Relaxed structures: P63mc CdS(10-10) on P4mm PbTiO3(100)

3 cells of CdS(10-10) on 5 of PbTiO3(100), with [1-210] along [001]; the film is strained by −0.4% and −4.0% in the plane and +2.5% along its normal. The learned potential PET-MAD placed the film on the substrate, for up to three pairs of terminations. DFT then relaxed up to 6 Å on each side of the interface, with the rest of the substrate held and the rest of the film rigid, and the same atoms of each slab alone.

The interface (36 Cd, 75 O, 25 Pb, 36 S and 25 Ti atoms), relaxed in r2SCAN+rVV10:
197
Lattice="0 4.1329 0 -19.4767 0 0 0 0 53.76" pbc="T T F"
O -17.531 2.581 7.085
O -13.636 2.581 7.085
O -9.741 2.581 7.085
O -5.845 2.581 7.085
O -1.95 2.581 7.085
Pb -19.467 3.959 7.097
Pb -15.572 3.959 7.097
Pb -11.676 3.959 7.097
Pb -7.781 3.959 7.097
Pb -3.886 3.959 7.097
O -17.535 0.439 8.946
O -13.64 0.439 8.946
O -9.745 0.439 8.946
O -5.849 0.439 8.946
O -1.954 0.439 8.946
Ti -17.525 2.214 8.933
Ti -13.63 2.214 8.933
Ti -9.735 2.214 8.933
Ti -5.839 2.214 8.933
Ti -1.944 2.214 8.933
O -15.584 2.579 8.965
O -11.688 2.579 8.965
O -7.793 2.579 8.965
O -3.898 2.579 8.965
O -0.002 2.579 8.965
O -17.533 2.558 10.937
O -13.637 2.558 10.937
O -9.742 2.558 10.937
O -5.847 2.558 10.937
O -1.951 2.558 10.937
Pb -19.469 4.118 10.961
Pb -15.573 4.118 10.961
Pb -11.678 4.118 10.961
Pb -7.783 4.118 10.961
Pb -3.888 4.118 10.961
O -17.529 0.443 12.871
O -13.634 0.443 12.871
O -9.738 0.443 12.871
O -5.843 0.443 12.871
O -1.948 0.443 12.871
Ti -17.529 2.231 12.871
Ti -13.634 2.231 12.871
Ti -9.738 2.231 12.871
Ti -5.843 2.231 12.871
Ti -1.948 2.231 12.871
O -15.581 2.542 12.871
O -11.686 2.542 12.871
O -7.791 2.542 12.871
O -3.895 2.542 12.871
O 0 2.542 12.871
Pb -15.581 0.016 14.819
Pb -11.686 0.016 14.819
Pb -7.791 0.016 14.819
Pb -3.895 0.016 14.819
Pb 0 0.016 14.819
O -17.529 2.542 14.819
O -13.634 2.542 14.819
O -9.738 2.542 14.819
O -5.843 2.542 14.819
O -1.948 2.542 14.819
O -17.529 0.443 16.766
O -13.634 0.443 16.766
O -9.738 0.443 16.766
O -5.843 0.443 16.766
O -1.948 0.443 16.766
Ti -17.529 2.231 16.766
Ti -13.634 2.231 16.766
Ti -9.738 2.231 16.766
Ti -5.843 2.231 16.766
Ti -1.948 2.231 16.766
O -15.581 2.542 16.766
O -11.686 2.542 16.766
O -7.791 2.542 16.766
O -3.895 2.542 16.766
O 0 2.542 16.766
Pb -15.581 0.016 18.714
Pb -11.686 0.016 18.714
Pb -7.791 0.016 18.714
Pb -3.895 0.016 18.714
Pb 0 0.016 18.714
O -17.529 2.542 18.714
O -13.634 2.542 18.714
O -9.738 2.542 18.714
O -5.843 2.542 18.714
O -1.948 2.542 18.714
O -17.519 0.431 20.617
O -9.745 0.441 20.624
Ti -17.53 2.199 20.609
Ti -13.609 2.234 20.648
Ti -9.751 2.211 20.613
O -11.706 2.534 20.584
O -3.881 2.555 20.631
O -13.645 0.454 20.694
O -5.83 0.472 20.671
O -1.936 0.471 20.691
Ti -5.821 2.244 20.669
Ti -1.968 2.241 20.665
O -19.474 2.539 20.684
O -15.567 2.545 20.659
O -7.794 2.528 20.704
Pb -15.49 0.007 22.639
Pb -7.779 0.109 22.643
O -17.459 2.407 22.567
O -9.937 2.47 22.55
O -13.573 2.564 22.648
O -5.719 2.565 22.632
Pb -0.06 0.033 22.687
Pb -11.745 0.074 22.745
O -1.989 2.574 22.667
Pb -3.92 0.084 22.807
O -7.852 2.445 24.212
Ti -17.492 2.112 24.343
Ti -9.749 2.181 24.335
O -19.372 2.45 24.427
O -9.716 0.413 24.467
O -13.616 0.502 24.486
O -5.874 0.502 24.498
O -1.903 0.522 24.527
Ti -5.974 2.252 24.515
O -15.601 2.442 24.509
Ti -13.708 2.246 24.578
Ti -1.899 2.267 24.554
O -17.547 0.318 24.699
O -11.611 2.546 24.763
O -3.874 2.574 24.799
Cd -18.297 3.805 26.812
S -6.762 2.784 26.898
S -13.825 2.86 27.029
S -1.146 2.906 27.007
Cd -4.212 3.128 26.953
Cd -11.366 3.182 26.965
Cd -7.724 0.723 27.917
S -10.3 1.045 27.989
S -17.182 1.556 27.982
Cd -14.726 0.797 28.104
S -3.986 1.016 28.316
Cd -1.52 0.862 28.411
Cd -11.166 0.904 30.433
Cd -17.572 0.91 30.454
S -13.746 0.873 30.467
S -7.357 0.874 30.465
Cd -4.873 0.895 30.649
S -0.61 0.876 30.679
S -16.991 2.966 31.777
Cd -14.46 2.956 31.761
S -10.499 2.966 31.777
Cd -7.968 2.956 31.761
S -4.007 2.966 31.777
Cd -1.476 2.956 31.761
Cd -17.705 2.959 34.201
S -13.742 2.963 34.185
Cd -11.213 2.959 34.201
S -7.25 2.963 34.185
Cd -4.721 2.959 34.201
S -0.758 2.963 34.185
Cd -14.46 0.889 35.445
Cd -7.968 0.889 35.445
Cd -1.476 0.889 35.445
S -16.991 0.9 35.461
S -10.499 0.9 35.461
S -4.007 0.9 35.461
Cd -17.705 0.893 37.885
S -13.742 0.896 37.869
Cd -11.213 0.893 37.885
S -7.25 0.896 37.869
Cd -4.721 0.893 37.885
S -0.758 0.896 37.869
S -16.991 2.966 39.145
Cd -14.46 2.956 39.129
S -10.499 2.966 39.145
Cd -7.968 2.956 39.129
S -4.007 2.966 39.145
Cd -1.476 2.956 39.129
Cd -17.705 2.959 41.569
S -13.742 2.963 41.553
Cd -11.213 2.959 41.569
S -7.25 2.963 41.553
Cd -4.721 2.959 41.569
S -0.758 2.963 41.553
Cd -14.527 0.895 42.731
Cd -8.035 0.895 42.731
Cd -1.543 0.895 42.731
S -17.049 0.895 42.869
S -10.557 0.895 42.869
S -4.064 0.895 42.869
S -13.788 0.895 45.161
S -7.295 0.895 45.161
S -0.803 0.895 45.161
Cd -17.728 0.895 45.375
Cd -11.236 0.895 45.375
Cd -4.744 0.895 45.375
Cd -14.931 2.961 45.884
Cd -8.439 2.961 45.884
Cd -1.947 2.961 45.884
S -17.192 2.962 46.692
S -10.699 2.962 46.692
S -4.207 2.962 46.692

The strained slab of P63mc CdS(10-10) alone (36 Cd and 36 S atoms), relaxed in r2SCAN+rVV10:
72
Lattice="0 4.1329 0 -19.4767 0 0 0 0 33.6" pbc="T T F"
S -13.931 2.938 6.776
S -7.439 2.938 6.776
S -0.946 2.938 6.777
Cd -18.162 2.94 7.58
Cd -11.669 2.94 7.58
Cd -5.177 2.94 7.58
Cd -14.466 0.872 8.089
Cd -7.974 0.872 8.089
Cd -1.481 0.872 8.089
S -17.017 0.874 8.306
S -10.525 0.874 8.306
S -4.033 0.874 8.306
S -13.785 0.867 10.593
S -7.293 0.867 10.593
S -0.801 0.867 10.593
Cd -17.757 0.874 10.731
Cd -11.265 0.874 10.732
Cd -4.773 0.874 10.732
S -16.972 2.942 11.909
Cd -14.441 2.931 11.893
S -10.48 2.942 11.909
Cd -7.949 2.931 11.893
S -3.988 2.942 11.909
Cd -1.456 2.931 11.893
Cd -17.686 2.935 14.334
S -13.723 2.938 14.317
Cd -11.194 2.935 14.334
S -7.231 2.938 14.317
Cd -4.701 2.935 14.334
S -0.739 2.938 14.317
S -16.972 0.875 15.593
Cd -14.441 0.865 15.577
S -10.48 0.875 15.593
Cd -7.949 0.865 15.577
S -3.988 0.875 15.593
Cd -1.456 0.865 15.577
Cd -17.686 0.868 18.018
S -13.723 0.872 18.001
Cd -11.194 0.868 18.018
S -7.231 0.872 18.001
Cd -4.701 0.868 18.018
S -0.739 0.872 18.001
S -16.972 2.942 19.277
Cd -14.441 2.931 19.261
S -10.48 2.942 19.277
Cd -7.949 2.931 19.261
S -3.988 2.942 19.277
Cd -1.456 2.931 19.261
Cd -17.686 2.935 21.702
S -13.723 2.938 21.685
Cd -11.194 2.935 21.702
S -7.231 2.938 21.685
Cd -4.701 2.935 21.702
S -0.739 2.938 21.685
Cd -14.508 0.87 22.863
Cd -8.016 0.87 22.863
Cd -1.524 0.87 22.863
S -17.03 0.87 23.001
S -10.537 0.87 23.001
S -4.045 0.87 23.001
S -13.768 0.871 25.293
S -7.276 0.871 25.293
S -0.784 0.871 25.293
Cd -17.709 0.87 25.507
Cd -11.217 0.87 25.507
Cd -4.724 0.87 25.507
Cd -14.912 2.937 26.017
Cd -8.42 2.937 26.017
Cd -1.927 2.937 26.017
S -17.172 2.937 26.824
S -10.68 2.937 26.824
S -4.188 2.937 26.824

The interface (36 Cd, 75 O, 25 Pb, 36 S and 25 Ti atoms), relaxed in r2SCAN+rVV10:
197
Lattice="0 4.1329 0 -19.4767 0 0 0 0 53.76" pbc="T T F"
O -19.474 2.51 6.942
O -15.578 2.51 6.942
O -11.683 2.51 6.942
O -7.788 2.51 6.942
O -3.892 2.51 6.942
O -17.528 0.468 7.052
O -13.633 0.468 7.052
O -9.738 0.468 7.052
O -5.842 0.468 7.052
O -1.947 0.468 7.052
Ti -17.531 2.236 7.13
Ti -13.636 2.236 7.13
Ti -9.741 2.236 7.13
Ti -5.845 2.236 7.13
Ti -1.95 2.236 7.13
Pb -15.582 0.076 8.795
Pb -11.686 0.076 8.795
Pb -7.791 0.076 8.795
Pb -3.896 0.076 8.795
Pb 0 0.076 8.795
O -17.529 2.512 8.94
O -13.634 2.512 8.94
O -9.738 2.512 8.94
O -5.843 2.512 8.94
O -1.948 2.512 8.94
O -17.53 0.462 10.906
O -13.635 0.462 10.906
O -9.74 0.462 10.906
O -5.844 0.462 10.906
O -1.949 0.462 10.906
Ti -17.535 2.227 10.926
Ti -13.64 2.227 10.926
Ti -9.745 2.227 10.926
Ti -5.849 2.227 10.926
Ti -1.954 2.227 10.926
O -15.58 2.549 10.903
O -11.685 2.549 10.903
O -7.79 2.549 10.903
O -3.894 2.549 10.903
O 0.001 2.549 10.903
Pb -15.581 0.016 12.839
Pb -11.686 0.016 12.839
Pb -7.791 0.016 12.839
Pb -3.895 0.016 12.839
Pb 0 0.016 12.839
O -17.529 2.542 12.839
O -13.634 2.542 12.839
O -9.738 2.542 12.839
O -5.843 2.542 12.839
O -1.948 2.542 12.839
O -17.529 0.443 14.787
O -13.634 0.443 14.787
O -9.738 0.443 14.787
O -5.843 0.443 14.787
O -1.948 0.443 14.787
Ti -17.529 2.231 14.787
Ti -13.634 2.231 14.787
Ti -9.738 2.231 14.787
Ti -5.843 2.231 14.787
Ti -1.948 2.231 14.787
O -15.581 2.542 14.787
O -11.686 2.542 14.787
O -7.791 2.542 14.787
O -3.895 2.542 14.787
O 0 2.542 14.787
Pb -15.581 0.016 16.734
Pb -11.686 0.016 16.734
Pb -7.791 0.016 16.734
Pb -3.895 0.016 16.734
Pb 0 0.016 16.734
O -17.529 2.542 16.734
O -13.634 2.542 16.734
O -9.738 2.542 16.734
O -5.843 2.542 16.734
O -1.948 2.542 16.734
O -17.529 0.443 18.682
O -13.634 0.443 18.682
O -9.738 0.443 18.682
O -5.843 0.443 18.682
O -1.948 0.443 18.682
Ti -17.529 2.231 18.682
Ti -13.634 2.231 18.682
Ti -9.738 2.231 18.682
Ti -5.843 2.231 18.682
Ti -1.948 2.231 18.682
O -15.581 2.542 18.682
O -11.686 2.542 18.682
O -7.791 2.542 18.682
O -3.895 2.542 18.682
O 0 2.542 18.682
Pb -11.687 0.015 20.573
Pb -3.919 0.009 20.579
O -5.882 2.54 20.64
O -13.67 2.567 20.599
O -9.683 2.555 20.612
O -1.921 2.575 20.591
Pb -19.43 4.121 20.613
Pb -15.609 4.116 20.627
Pb -7.78 4.121 20.609
O -17.525 2.528 20.666
O -1.959 0.436 22.545
Ti -1.956 2.228 22.527
O -11.672 2.575 22.467
O -3.912 2.58 22.487
O -13.608 0.438 22.559
O -9.764 0.435 22.586
O -5.789 0.449 22.648
Ti -13.623 2.225 22.562
Ti -9.738 2.219 22.585
Ti -5.83 2.221 22.648
O -19.465 2.554 22.635
O -17.524 0.439 22.69
Ti -17.532 2.199 22.711
O -7.768 2.547 22.681
O -15.589 2.562 22.66
O -2.07 2.612 24.341
Pb -11.668 4.089 24.332
O -13.495 2.605 24.383
O -9.861 2.583 24.438
Pb -3.842 4.118 24.352
Pb -0.193 3.957 24.526
O -5.667 2.56 24.584
Pb -15.461 3.902 24.576
Pb -7.905 3.865 24.62
O -17.526 2.525 24.658
Cd -17.943 2.11 26.838
Cd -5.374 2.163 26.833
S -0.992 2.151 27.043
S -14.477 2.119 27.127
S -7.864 2.166 27.061
Cd -12.078 2.131 27.426
S -4.402 0.108 28.013
S -17.471 0.063 28.215
S -10.933 0.068 28.196
Cd -1.789 0.08 28.161
Cd -8.342 0.09 28.361
Cd -14.995 0.053 28.458
Cd -5.015 0.117 30.527
Cd -18.2 0.12 30.647
Cd -11.573 0.117 30.661
S -7.582 0.111 30.724
S -1.24 0.108 30.653
S -14.084 0.107 30.761
S -17.411 2.183 31.911
Cd -14.88 2.173 31.896
S -10.919 2.183 31.911
Cd -8.388 2.173 31.896
S -4.427 2.183 31.911
Cd -1.895 2.173 31.896
Cd -18.125 2.176 34.336
S -14.162 2.18 34.319
Cd -11.633 2.176 34.336
S -7.67 2.18 34.319
Cd -5.141 2.176 34.336
S -1.178 2.18 34.319
S -17.411 0.117 35.595
Cd -14.88 0.106 35.58
S -10.919 0.117 35.595
Cd -8.388 0.106 35.58
S -4.427 0.117 35.595
Cd -1.895 0.106 35.58
Cd -18.125 0.11 38.02
S -14.162 0.113 38.003
Cd -11.633 0.11 38.02
S -7.67 0.113 38.003
Cd -5.141 0.11 38.02
S -1.178 0.113 38.003
S -17.411 2.183 39.279
Cd -14.88 2.173 39.264
S -10.919 2.183 39.279
Cd -8.388 2.173 39.264
S -4.427 2.183 39.279
Cd -1.895 2.173 39.264
Cd -18.125 2.176 41.704
S -14.162 2.18 41.687
Cd -11.633 2.176 41.704
S -7.67 2.18 41.687
Cd -5.141 2.176 41.704
S -1.178 2.18 41.687
Cd -14.947 0.112 42.866
Cd -8.455 0.112 42.866
Cd -1.963 0.112 42.866
S -17.469 0.112 43.004
S -10.977 0.112 43.004
S -4.484 0.112 43.004
S -14.207 0.112 45.296
S -7.715 0.112 45.296
S -1.223 0.112 45.296
Cd -18.148 0.112 45.509
Cd -11.656 0.112 45.509
Cd -5.163 0.112 45.509
Cd -15.351 2.178 46.019
Cd -8.859 2.178 46.019
Cd -2.366 2.178 46.019
S -17.611 2.179 46.826
S -11.119 2.179 46.826
S -4.627 2.179 46.826
